Relaxed structures from a DFT study of interstitial F next to interstitial H in SiGe (F-43m)

They can include metastable forms and reference structures, such as a clean host or a free molecule. Learned potentials proposed many of the starting structures, and made any amorphous part.

A periodic cell (FGe128HSi128), relaxed in r2SCAN:
258
Lattice="-11.0934 11.0934 11.0934 11.0934 -11.0934 11.0934 11.0934 11.0934 -11.0934" pbc="T T T"
Si 9.709 9.714 -9.708
Ge 8.33 8.33 -8.319
Si 9.707 6.934 -6.933
Si 6.934 9.707 -6.934
Ge 13.863 5.549 -5.542
Ge 11.092 8.32 -5.544
Ge 8.321 11.091 -5.547
Ge 5.554 13.857 -5.547
Si 9.707 4.163 -4.158
Si 6.931 6.928 -4.166
Si 12.477 6.935 -4.156
Si 9.704 9.704 -4.159
Si 6.935 12.474 -4.16
Si 4.173 15.236 -4.151
Si 15.243 4.159 -4.148
Ge 8.324 2.776 -2.769
Ge 13.856 2.778 -2.763
Ge 5.544 5.544 -2.775
Ge 11.086 5.555 -2.768
Ge 8.309 8.317 -2.779
Ge 5.499 11.094 -2.817
Si 6.842 9.679 -1.456
Si 4.157 1.388 -1.39
Si 9.709 1.388 -1.384
Si 15.244 1.389 -1.38
Si 6.935 4.164 -1.385
Si 12.471 4.167 -1.381
Si 4.149 6.921 -1.387
Si 9.707 6.949 -1.378
Si 1.386 9.703 -1.388
Si 4.152 12.476 -1.39
Si 9.689 12.461 -1.386
Si 1.387 15.221 -1.355
Ge 8.206 11.057 -0.096
Ge 2.777 0.001 0.002
Ge 8.325 0.001 0.005
Ge 13.863 0 0.003
Ge 19.412 0.002 -0.002
Ge 5.545 2.775 -0.003
Ge 11.093 2.776 0.004
Ge 16.638 2.776 -0.002
Ge 2.763 5.536 -0.005
Ge 8.321 5.554 0.004
Ge 13.858 5.557 0.004
Ge 5.531 8.302 0.002
Ge 11.09 8.349 0.012
Ge 2.772 11.088 0.001
Ge -0.002 13.846 0.021
Ge 5.535 13.873 -0.007
Ge 2.768 16.637 0.007
Ge -0.001 19.415 0.002
Si 9.576 9.68 1.311
Si 4.161 -1.385 1.389
Si 15.254 -1.386 1.386
Si 1.386 1.386 1.386
Si 6.932 1.388 1.385
Si 12.479 1.387 1.387
Si 18.025 1.388 1.385
Si -1.384 4.157 1.385
Si 4.151 4.153 1.384
Si 9.706 4.162 1.387
Si 15.251 4.163 1.385
Si 1.386 6.93 1.384
Si 6.926 6.923 1.398
Si 12.471 6.942 1.399
Si -1.385 9.704 1.386
Si 4.158 9.703 1.387
Si 1.389 12.468 1.398
Si 6.918 12.489 1.377
Si -1.384 15.251 1.391
Si 4.152 15.256 1.39
Si 1.383 18.03 1.39
Ge 10.225 11.871 1.996
Ge 2.754 -2.753 2.774
Ge 8.321 -2.774 2.775
Ge -0.004 0.008 2.773
Ge 5.548 0.001 2.774
Ge 11.09 0 2.765
Ge 16.641 -0.001 2.771
Ge -2.769 2.768 2.772
Ge 2.77 2.77 2.773
Ge 8.319 2.775 2.77
Ge 13.87 2.771 2.772
Ge 0.001 5.545 2.771
Ge 5.534 5.539 2.769
Ge 11.097 5.54 2.78
Ge -2.769 8.316 2.772
Ge 2.771 8.318 2.772
Ge 8.314 8.3 2.791
Ge -0.001 11.089 2.777
Ge 5.545 11.094 2.772
Ge -2.771 13.866 2.776
Ge 2.772 13.865 2.778
Ge 8.205 13.963 2.808
Ge 0 16.64 2.776
Ge 5.499 16.684 2.772
F 11.494 10.28 3.603
Si 12.468 -1.39 4.148
Si 9.704 -4.162 4.162
Si 4.129 -4.131 4.163
Si 1.375 -1.375 4.163
Si 6.934 -1.386 4.159
Si -1.387 1.388 4.162
Si 4.161 1.387 4.159
Si 9.709 1.387 4.152
Si 15.254 1.383 4.158
Si -4.15 4.148 4.162
Si 1.388 4.16 4.158
Si 6.932 4.16 4.155
Si 12.487 4.153 4.163
Si -1.383 6.932 4.159
Si 4.158 6.932 4.158
Si 9.721 6.921 4.177
Si -4.15 9.702 4.165
Si 1.387 9.708 4.158
Si 6.93 9.704 4.163
Si -1.385 12.48 4.162
Si 4.158 12.479 4.163
Si 9.574 12.556 4.187
Si -4.158 15.252 4.159
Si 1.386 15.254 4.163
Si 6.841 15.323 4.187
Si 12.642 9.463 4.407
Ge 8.31 -5.542 5.549
Ge 5.544 -2.77 5.546
Ge 11.092 -2.776 5.546
Ge 16.637 -2.774 5.543
Ge 2.772 0.004 5.547
Ge 8.33 -0.002 5.536
Ge 13.847 -0.001 5.526
Ge 0.001 2.776 5.545
Ge 5.552 2.774 5.541
Ge 11.093 2.771 5.545
Ge -2.769 5.544 5.545
Ge 2.774 5.549 5.543
Ge 8.318 5.542 5.55
Ge 0.001 8.328 5.538
Ge 5.543 8.32 5.546
Ge 2.771 11.094 5.548
Ge 0 13.868 5.55
Ge -2.774 16.637 5.544
Ge 13.882 5.522 5.56
Ge -5.531 8.312 5.555
Ge -2.769 11.094 5.55
Ge 8.314 11.075 5.567
Ge -5.541 13.865 5.554
Ge 5.531 13.864 5.564
Ge 11.113 8.183 5.683
Si 6.931 -4.154 6.938
Si 12.477 -4.165 6.931
Si 4.16 -1.383 6.932
Si 9.707 -1.388 6.932
Si 15.223 -1.391 6.904
Si 1.39 1.394 6.932
Si 6.95 1.388 6.916
Si 12.476 1.383 6.93
Si -1.383 4.164 6.93
Si 4.167 4.163 6.924
Si 9.708 4.153 6.935
Si -4.15 6.926 6.94
Si 1.389 6.948 6.918
Si 6.933 6.935 6.931
Si -1.383 9.707 6.934
Si 4.158 9.708 6.934
Si 9.721 9.689 6.945
Si -4.153 12.479 6.94
Si 1.386 12.482 6.936
Si 6.926 12.469 6.943
Si 12.511 6.839 7.027
Si -6.896 9.691 6.97
Ge 11.086 -5.552 8.311
Ge 5.544 -5.546 8.322
Ge 2.772 -2.77 8.322
Ge 8.32 -2.772 8.322
Ge 13.863 -2.778 8.317
Ge -0.003 0.009 8.312
Ge 5.574 -0.001 8.293
Ge 11.094 -0.003 8.319
Ge -2.766 2.774 8.316
Ge 2.779 2.787 8.309
Ge 8.325 2.768 8.318
Ge 13.861 2.766 8.322
Ge -5.541 5.541 8.325
Ge 5.549 5.548 8.318
Ge 0.003 5.572 8.294
Ge -8.305 8.306 8.344
Ge -2.769 8.322 8.322
Ge 2.774 8.323 8.318
Ge 8.318 8.316 8.324
Ge -5.527 11.093 8.342
Ge 0.001 11.095 8.321
Ge 5.534 11.097 8.328
Ge 11.097 11.086 8.326
Ge 8.321 13.862 8.313
Ge 11.087 5.493 8.373
Si 6.935 -6.935 9.703
Si 12.471 -6.939 9.7
Si 4.157 -4.158 9.709
Si 9.707 -4.163 9.704
Si 1.387 -1.372 9.701
Si 6.935 -1.386 9.707
Si 4.208 1.403 9.659
Si 9.709 1.382 9.708
Si -4.153 4.158 9.708
Si 1.39 4.197 9.669
Si 6.946 4.166 9.7
Si -6.92 6.924 9.724
Si -1.383 6.936 9.702
Si 4.167 6.942 9.703
Si 9.708 6.931 9.713
Si -9.7 9.703 9.713
Si -4.149 9.704 9.719
Si 1.388 9.708 9.706
Si 6.932 9.711 9.706
Ge 2.865 -0.015 11.026
Ge 11.092 -8.324 11.091
Ge 8.323 -5.552 11.091
Ge 5.553 -2.781 11.095
Ge 11.093 -2.777 11.091
Ge 8.323 -0.003 11.093
Ge -0.011 2.792 11.074
Ge 5.565 2.781 11.085
Ge -2.766 5.55 11.092
Ge 8.325 5.548 11.098
Ge 2.779 5.557 11.079
Ge -5.539 8.32 11.103
Ge 0.001 8.321 11.09
Ge 5.551 8.326 11.092
Si 1.622 1.55 12.314
Si 6.94 -4.167 12.481
Si 4.18 -1.392 12.491
Si 6.942 1.389 12.477
Si -1.405 4.158 12.499
Si 4.207 4.205 12.463
Si -4.158 6.932 12.485
Si 1.39 6.934 12.472
Si 6.95 6.95 12.479
Si -1.386 9.704 12.479
H 0.996 0.554 13.296
Ge 5.565 -5.567 13.867
Ge 2.82 -2.818 13.875
Ge 5.566 -0.002 13.868
Ge 2.862 2.838 13.882
Ge -0.003 5.554 13.857
Ge 5.573 5.572 13.867
Ge 2.772 8.319 13.862
Si 1.387 4.165 15.239
Si 4.159 6.934 15.249
Si 4.195 -4.194 15.268
Si 4.18 1.375 15.259
Ge -0.003 2.76 16.611
Ge 2.772 5.544 16.636
Ge 2.823 -0.01 16.687
Si 1.378 1.373 18.018
Si -1.386 4.15 18.011
Si 4.157 4.157 18.024
Ge 2.765 2.769 19.403
Si -1.387 1.385 20.798

A periodic cell (FGe128HSi128), relaxed in HSE06:
258
Lattice="-11.1025 11.1025 11.1025 11.1025 -11.1025 11.1025 11.1025 11.1025 -11.1025" pbc="T T T"
Si 9.66 9.73 -9.661
Ge 8.292 8.318 -8.293
Si 9.709 6.935 -6.927
Si 15.268 6.934 -6.933
Si 6.918 9.718 -6.919
Si 12.488 9.713 -6.929
Si 9.709 12.493 -6.933
Ge 5.552 13.877 -5.553
Ge 8.322 5.547 -5.545
Ge 13.878 5.548 -5.546
Ge 5.54 8.326 -5.54
Ge 11.1 8.325 -5.545
Ge 8.323 11.103 -5.546
Si 4.167 4.182 -4.167
Si 9.719 4.166 -4.16
Si 15.266 4.162 -4.161
Si 6.94 6.944 -4.16
Si 12.492 6.939 -4.16
Si 4.157 9.715 -4.157
Si 9.714 9.717 -4.16
Si 6.937 12.491 -4.161
Si 4.165 15.264 -4.165
Ge 2.78 2.81 -2.78
Ge 8.333 2.782 -2.774
Ge 13.877 2.775 -2.775
Ge 5.557 5.558 -2.774
Ge 11.105 5.554 -2.774
Ge 2.773 8.325 -2.774
Ge 8.329 8.33 -2.774
Ge 5.55 11.102 -2.775
Ge 2.777 13.875 -2.778
Ge 2.837 19.341 -2.838
Si 4.215 1.44 -1.367
Si 9.716 1.39 -1.386
Si 15.265 1.388 -1.388
Si 20.79 1.405 -1.379
Si 1.39 4.181 -1.391
Si 6.96 4.185 -1.386
Si 12.491 4.163 -1.388
Si 4.165 6.941 -1.386
Si 9.723 6.948 -1.387
Si 1.389 9.714 -1.389
Si 6.938 9.716 -1.388
Si 4.163 12.49 -1.388
Si 1.385 15.255 -1.386
Si 4.18 18.015 -1.379
H 0.732 20.161 -0.73
Ge 8.332 0.002 0.006
Ge 13.877 0 -0.002
Ge 19.413 0.001 0.001
Ge 0.006 2.78 -0.006
Ge 5.588 2.813 0.014
Ge 11.103 2.777 0.001
Ge 16.652 2.776 -0.004
Ge 13.878 5.55 -0.002
Ge 2.777 5.557 0.006
Ge 8.341 5.566 0.001
Ge 0.004 8.326 -0.005
Ge 5.552 8.328 0.001
Ge 11.107 8.332 0.001
Ge 2.775 11.102 -0.002
Ge 8.325 11.103 -0.002
Ge -0.003 13.871 0.002
Ge 5.551 13.877 -0.003
Ge 2.776 16.638 0.001
Ge 2.837 0.062 0.088
Ge -0.178 19.252 0.178
Si 4.18 -1.396 1.414
Si 9.717 -1.386 1.39
Si 15.262 -1.385 1.388
Si 1.379 1.405 1.414
Si 6.948 1.395 1.394
Si 12.49 1.386 1.386
Si 18.035 1.39 1.393
Si -1.385 4.163 1.385
Si 4.17 4.173 1.394
Si 9.717 4.166 1.389
Si 15.265 4.16 1.383
Si 1.389 6.942 1.39
Si 6.941 6.942 1.389
Si 12.492 6.937 1.385
Si -1.379 9.714 1.379
Si 4.161 9.715 1.386
Si 9.712 9.717 1.385
Si 1.39 12.487 1.388
Si 6.935 12.49 1.383
Si -1.393 15.254 1.392
Si 4.165 15.259 1.393
Si 1.402 17.987 1.442
Ge 2.776 -2.777 2.791
Ge 8.327 -2.774 2.774
Ge 13.876 -2.772 2.773
Ge -0.002 0.001 2.791
Ge 5.564 0.003 2.787
Ge 11.104 0 2.777
Ge 16.648 0.001 2.779
Ge -2.774 2.777 2.774
Ge 2.778 2.789 2.787
Ge 8.334 2.777 2.782
Ge 13.878 2.771 2.77
Ge 16.655 5.545 2.768
Ge 0.001 5.552 2.774
Ge 5.552 5.559 2.782
Ge 11.104 5.552 2.775
Ge -2.762 8.326 2.761
Ge 2.775 8.329 2.777
Ge 8.327 8.329 2.775
Ge 13.88 8.321 2.77
Ge 0.003 11.101 2.773
Ge 5.546 11.103 2.77
Ge 11.096 11.105 2.77
Ge -2.781 13.872 2.78
Ge 2.776 13.873 2.779
Ge 8.32 13.88 2.768
Ge -0.01 16.62 2.81
Si -4.142 9.713 4.142
Si 9.713 -4.161 4.161
Si 15.262 -4.158 4.161
Si 6.947 -1.386 4.17
Si 12.49 -1.387 4.164
Si 4.165 1.39 4.165
Si 9.719 1.388 4.167
Si 15.263 1.388 4.165
Si -4.162 4.163 4.162
Si 1.389 4.172 4.17
Si 6.94 4.165 4.164
Si 12.491 4.157 4.155
Si -1.386 6.938 4.161
Si 4.163 6.944 4.167
Si 9.717 6.942 4.164
Si 1.388 9.715 4.164
Si 6.932 9.716 4.155
Si -1.383 12.487 4.161
Si 4.163 12.488 4.165
Si 1.391 15.246 4.184
Si -4.168 15.262 4.167
Ge 8.32 -5.544 5.55
Ge 13.876 -5.544 5.545
Ge -2.769 5.545 5.55
Ge 13.881 5.539 5.538
Ge -5.514 8.313 5.514
Ge 11.108 8.333 5.547
Ge -2.769 11.101 5.545
Ge 8.314 11.106 5.538
Ge 5.549 13.88 5.55
Ge 5.55 -2.772 5.552
Ge 11.101 -2.774 5.55
Ge 2.777 0.002 5.554
Ge 8.332 0.001 5.556
Ge 13.877 0 5.552
Ge 0.003 2.776 5.552
Ge 5.552 2.777 5.553
Ge 11.105 2.775 5.551
Ge 2.776 5.557 5.556
Ge 8.328 5.553 5.55
Ge 0.001 8.326 5.55
Ge 5.55 8.33 5.552
Ge 2.775 11.102 5.552
Ge -5.555 13.875 5.555
Ge -0.002 13.867 5.562
Si 9.708 -6.93 6.932
Si 6.935 -4.159 6.939
Si 12.488 -4.162 6.937
Si 4.162 -1.387 6.94
Si 9.716 -1.388 6.941
Si 1.388 1.388 6.94
Si 6.937 1.385 6.938
Si 12.49 1.387 6.939
Si -1.384 4.16 6.939
Si 4.16 4.162 6.938
Si 9.709 4.157 6.937
Si -4.155 6.933 6.932
Si 1.387 6.941 6.941
Si 6.932 6.934 6.937
Si 12.481 6.912 6.922
Si -6.887 9.694 6.887
Si -1.387 9.713 6.937
Si 4.162 9.715 6.939
Si 9.688 9.706 6.922
Si -4.146 12.494 6.935
Si 1.388 12.484 6.945
Si 6.936 12.492 6.937
Ge 8.314 -8.313 8.324
Ge 5.546 -5.546 8.326
Ge 11.096 -5.545 8.325
Ge 2.775 -2.773 8.328
Ge 8.325 -2.773 8.327
Ge 0.002 0 8.328
Ge 5.549 -0.001 8.327
Ge 11.104 -0.001 8.327
Ge -2.771 2.771 8.326
Ge 2.774 2.775 8.327
Ge 8.323 2.77 8.326
Ge -5.538 5.539 8.324
Ge 0.002 5.55 8.327
Ge 5.545 5.548 8.326
Ge 11.101 5.535 8.326
Ge -2.77 8.321 8.325
Ge 2.774 8.329 8.327
Ge 8.311 8.326 8.326
Ge -5.518 11.107 8.322
Ge -0.002 11.101 8.329
Ge 5.548 11.105 8.325
Ge 11.014 11.165 8.264
F -8.369 11.06 8.368
Si -9.347 10.082 9.346
Si 6.932 -6.931 9.713
Si 4.161 -4.161 9.715
Si 9.712 -4.16 9.713
Si 1.389 -1.386 9.715
Si 6.937 -1.388 9.714
Si -1.386 1.386 9.715
Si 4.157 1.382 9.714
Si 9.714 1.385 9.712
Si 6.918 4.144 9.711
Si -4.156 4.157 9.713
Si 1.387 4.163 9.714
Si -1.385 6.937 9.713
Si 4.16 6.939 9.712
Si 9.66 6.885 9.699
Si -4.147 9.718 9.712
Si 1.387 9.716 9.713
Si 6.928 9.713 9.717
Ge 8.327 -5.551 11.101
Ge 5.551 -2.776 11.101
Ge 2.773 -0.002 11.104
Ge 8.329 -0.002 11.099
Ge -0.001 2.776 11.101
Ge 5.54 2.765 11.104
Ge 8.293 5.518 11.112
Ge -2.776 5.552 11.101
Ge 2.773 5.554 11.099
Ge -5.548 8.333 11.096
Ge -0.002 8.332 11.098
Ge 5.544 8.325 11.105
Si 6.941 -4.164 12.488
Si 4.165 -1.389 12.489
Si 1.386 1.389 12.489
Si 6.94 1.384 12.485
Si -1.389 4.166 12.488
Si 4.159 4.165 12.485
Si -4.165 6.942 12.487
Si 1.387 6.948 12.481
Si 6.927 6.935 12.495
Ge 5.557 -0.002 13.871
Ge 2.773 2.782 13.871
Ge 5.544 5.547 13.883
Ge -5.551 5.553 13.876
Ge -0.002 5.566 13.864
Si 1.39 -1.385 15.249
Si 4.167 1.392 15.248
Si 1.385 4.185 15.245
Si 4.17 -4.169 15.257
Si -1.394 1.395 15.257
Si -4.165 4.165 15.264
Ge 2.78 0.004 16.62
Ge -0.014 2.813 16.617
Si 1.367 1.44 17.99

A periodic cell (FGe128HSi128), relaxed in DD-r2SCAN (7.7% exact exchange):
258
Lattice="-11.0769 11.0769 11.0769 11.0769 -11.0769 11.0769 11.0769 11.0769 -11.0769" pbc="T T T"
Si 9.638 9.708 -9.639
Ge 8.274 8.299 -8.274
Si 9.687 6.918 -6.911
Si 15.232 6.917 -6.916
Si 6.903 9.696 -6.903
Si 12.459 9.69 -6.912
Si 9.686 12.464 -6.916
Ge 8.302 5.534 -5.531
Ge 13.846 5.535 -5.533
Ge 5.527 8.306 -5.527
Ge 11.074 8.305 -5.531
Ge 8.304 11.077 -5.533
Ge 5.539 13.844 -5.539
Si 4.156 4.171 -4.157
Si 15.23 4.152 -4.15
Si 12.463 6.923 -4.15
Si 9.691 9.694 -4.15
Si 6.921 12.462 -4.15
Si 4.155 15.228 -4.155
Si 9.696 4.156 -4.15
Si 6.924 6.928 -4.15
Si 4.147 9.693 -4.148
Ge 2.772 2.802 -2.773
Ge 8.314 2.775 -2.767
Ge 13.845 2.768 -2.768
Ge 5.544 5.545 -2.767
Ge 11.079 5.541 -2.767
Ge 2.767 8.306 -2.767
Ge 8.309 8.311 -2.767
Ge 5.536 11.076 -2.768
Ge 2.77 13.843 -2.771
Ge 2.829 19.294 -2.83
Si 4.206 1.437 -1.36
Si 9.693 1.386 -1.383
Si 15.229 1.384 -1.385
Si 20.741 1.401 -1.376
Si 1.387 4.17 -1.387
Si 6.944 4.175 -1.382
Si 12.461 4.153 -1.384
Si 4.155 6.924 -1.383
Si 9.701 6.932 -1.384
Si 1.385 9.691 -1.386
Si 6.921 9.693 -1.384
Si 4.153 12.461 -1.385
Si 1.382 15.22 -1.382
Si 4.17 17.973 -1.376
H 0.73 20.114 -0.729
Ge 8.312 0.002 0.006
Ge 13.844 0 -0.002
Ge 19.368 0.001 0.002
Ge 0.005 2.772 -0.005
Ge 5.576 2.807 0.016
Ge 11.077 2.77 0.001
Ge 16.614 2.769 -0.003
Ge 2.771 5.544 0.006
Ge 13.846 5.537 -0.002
Ge 8.321 5.553 0.002
Ge 0.004 8.306 -0.004
Ge 5.538 8.309 0.001
Ge 11.081 8.312 0.001
Ge 2.768 11.076 -0.002
Ge 8.305 11.077 -0.002
Ge -0.003 13.839 0.003
Ge 5.537 13.845 -0.003
Ge 2.77 16.599 0.002
Ge 2.829 0.06 0.09
Ge -0.178 19.207 0.178
Si 4.169 -1.393 1.412
Si 9.694 -1.383 1.387
Si 15.227 -1.383 1.385
Si 1.375 1.401 1.412
Si 6.932 1.391 1.391
Si 12.46 1.382 1.383
Si 17.992 1.387 1.391
Si -1.382 4.153 1.382
Si 4.16 4.163 1.391
Si 9.694 4.156 1.386
Si 15.23 4.15 1.38
Si 1.386 6.926 1.387
Si 6.925 6.925 1.386
Si 12.463 6.921 1.382
Si -1.376 9.692 1.376
Si 4.151 9.692 1.383
Si 9.689 9.694 1.382
Si 1.386 12.458 1.385
Si 6.919 12.461 1.38
Si -1.39 15.219 1.39
Si 4.156 15.224 1.391
Si 1.4 17.946 1.438
Ge 2.77 -2.771 2.786
Ge 8.307 -2.768 2.769
Ge 13.843 -2.766 2.767
Ge -0.002 0.001 2.786
Ge 5.551 0.003 2.782
Ge 11.078 0 2.771
Ge 16.609 0 2.773
Ge -2.768 2.77 2.768
Ge 2.771 2.783 2.782
Ge 8.314 2.77 2.776
Ge 13.846 2.764 2.764
Ge 0.001 5.538 2.769
Ge 5.539 5.546 2.776
Ge 11.078 5.539 2.769
Ge 16.616 5.532 2.762
Ge -2.756 8.306 2.755
Ge 2.769 8.31 2.771
Ge 8.308 8.309 2.769
Ge 13.847 8.302 2.764
Ge 0.002 11.075 2.767
Ge 5.533 11.077 2.764
Ge 11.07 11.079 2.764
Ge -2.775 13.839 2.774
Ge 2.769 13.84 2.773
Ge 8.3 13.847 2.762
Ge -0.01 16.582 2.803
Si 12.462 4.147 4.146
Si -4.133 9.69 4.133
Si 6.916 9.693 4.146
Si 9.69 -4.151 4.152
Si 15.226 -4.149 4.152
Si 6.931 -1.383 4.161
Si 12.461 -1.384 4.155
Si 4.155 1.386 4.156
Si 9.696 1.384 4.158
Si 15.227 1.385 4.156
Si -4.153 4.153 4.153
Si 1.385 4.162 4.161
Si 6.924 4.155 4.155
Si -1.383 6.922 4.152
Si 4.153 6.927 4.158
Si 9.695 6.926 4.155
Si 1.385 9.692 4.155
Si -1.381 12.458 4.152
Si 4.154 12.458 4.156
Si -4.159 15.226 4.159
Si 1.387 15.211 4.174
Ge 8.3 -5.531 5.538
Ge 13.844 -5.532 5.532
Ge 5.537 -2.766 5.54
Ge 11.075 -2.768 5.538
Ge 2.77 0.002 5.541
Ge 8.312 0 5.544
Ge 13.845 -0.001 5.54
Ge 0.003 2.769 5.54
Ge 5.539 2.77 5.54
Ge 11.08 2.768 5.539
Ge -2.762 5.532 5.537
Ge 2.769 5.544 5.544
Ge 8.308 5.54 5.538
Ge 13.848 5.526 5.525
Ge -5.501 8.292 5.501
Ge 0 8.307 5.538
Ge 5.537 8.311 5.539
Ge 11.082 8.313 5.536
Ge -2.763 11.075 5.532
Ge 2.768 11.076 5.54
Ge 8.295 11.08 5.525
Ge -5.543 13.842 5.543
Ge -0.002 13.835 5.55
Ge 5.536 13.847 5.537
Si 9.685 -6.914 6.917
Si 12.459 -4.153 6.922
Si 6.919 -4.149 6.923
Si 4.153 -1.384 6.924
Si 9.694 -1.385 6.926
Si 1.384 1.384 6.924
Si 6.921 1.381 6.923
Si 12.461 1.384 6.924
Si 9.686 4.147 6.921
Si -1.381 4.15 6.923
Si 4.15 4.152 6.923
Si -4.145 6.916 6.917
Si 1.384 6.925 6.926
Si 6.916 6.917 6.921
Si 12.452 6.896 6.907
Si -6.871 9.668 6.87
Si -1.384 9.691 6.922
Si 4.152 9.692 6.924
Si 9.665 9.684 6.907
Si -4.137 12.464 6.92
Si 1.384 12.455 6.929
Si 6.92 12.463 6.922
Ge 10.986 11.138 8.247
Ge 8.295 -8.294 8.305
Ge 5.533 -5.533 8.308
Ge 11.07 -5.533 8.306
Ge 2.768 -2.767 8.309
Ge 8.305 -2.767 8.308
Ge 0.001 0 8.309
Ge 5.536 -0.001 8.309
Ge 11.078 -0.001 8.308
Ge -2.764 2.764 8.308
Ge 2.768 2.768 8.309
Ge 8.304 2.764 8.308
Ge -5.526 5.526 8.305
Ge 0.002 5.537 8.308
Ge 5.532 5.535 8.308
Ge 11.075 5.522 8.307
Ge -2.765 8.302 8.306
Ge 2.767 8.31 8.308
Ge 8.291 8.306 8.307
Ge -5.506 11.081 8.304
Ge -0.002 11.075 8.31
Ge 5.535 11.079 8.306
F -8.356 11.029 8.355
Si -9.331 10.054 9.33
Si 6.916 -6.915 9.691
Si 4.151 -4.152 9.693
Si 9.689 -4.151 9.691
Si 1.385 -1.383 9.693
Si 6.921 -1.385 9.692
Si -1.383 1.382 9.693
Si 4.147 1.379 9.692
Si 9.691 1.381 9.69
Si -4.146 4.147 9.691
Si 6.903 4.134 9.689
Si 1.384 4.153 9.692
Si -1.382 6.921 9.691
Si 4.15 6.923 9.69
Si 9.638 6.87 9.677
Si -4.138 9.695 9.69
Si 1.383 9.694 9.691
Si 6.912 9.69 9.695
Ge 8.308 -5.538 11.076
Ge 5.538 -2.77 11.076
Ge 2.767 -0.002 11.079
Ge 8.309 -0.002 11.074
Ge -0.002 2.77 11.076
Ge 5.527 2.758 11.079
Ge -2.77 5.539 11.075
Ge 2.766 5.541 11.074
Ge 8.274 5.505 11.086
Ge -5.536 8.313 11.072
Ge -0.002 8.312 11.073
Ge 5.531 8.305 11.08
Si 6.925 -4.155 12.459
Si 4.155 -1.386 12.461
Si 1.382 1.386 12.461
Si 6.924 1.381 12.457
Si -1.386 4.156 12.459
Si 4.149 4.156 12.457
Si -4.155 6.926 12.459
Si 1.383 6.932 12.453
Si 6.911 6.918 12.467
Ge 5.544 -0.002 13.84
Ge 2.767 2.775 13.84
Ge -5.538 5.54 13.845
Ge -0.002 5.553 13.832
Ge 5.531 5.534 13.851
Si 4.16 -4.16 15.221
Si 1.387 -1.382 15.215
Si -1.392 1.391 15.221
Si 4.156 1.388 15.214
Si -4.155 4.155 15.23
Si 1.382 4.175 15.21
Ge 2.772 0.004 16.583
Ge -0.016 2.807 16.577
Si 1.36 1.437 17.947
